Relaxed structures from a DFT study of the gas-phase reaction HfCl4 + Si(NH2)4 → Hf(NHSi(NH2)3)Cl3 + HCl; second reactant: a molecular model of an amino group, surface modeled: silicon nitride

They can include metastable forms and fragments. Learned potentials proposed many of the starting structures.

A free molecule (3 Cl, 7 H, 1 Hf, 4 N and 1 Si atoms, singlet), relaxed in ωB97X-D3(BJ):
16
pbc="F F F"
Hf 1.3 1.108 -1.352
Cl 2.817 2.886 -1.02
Cl 2.752 -0.67 -1.958
Cl -0.186 2.026 -2.959
N 0.622 1.038 0.571
H 0.911 1.596 1.359
Si -0.434 -0.292 0.649
N -0.325 -0.604 -1.114
H -0.018 -1.529 -1.39
H -1.168 -0.382 -1.634
N 0.006 -1.754 1.413
H 0.846 -2.242 1.139
H -0.169 -1.865 2.401
N -1.966 0.135 1.238
H -2.302 1.083 1.203
H -2.686 -0.535 1.453

The reactants' complex (4 Cl, 8 H, 1 Hf, 4 N and 1 Si atoms, singlet), relaxed in ωB97X-D3(BJ):
18
pbc="F F F"
Hf 0.379 1.84 -0.993
Cl -1.933 2.037 -0.257
Cl 2.484 0.633 -1.183
Cl 0.041 2.284 -3.284
Cl 1.21 3.813 -0.004
N 0.464 0.698 1.074
H -0.137 1.156 1.75
H 1.416 0.679 1.423
Si -0.172 -0.836 0.451
N 0.99 -2.032 0.735
H 0.773 -3.005 0.58
H 1.968 -1.834 0.586
N -0.394 -0.378 -1.248
H 0.2 -0.88 -1.898
H -1.349 -0.378 -1.591
N -1.679 -1.299 1.063
H -1.754 -1.728 1.972
H -2.507 -0.772 0.824
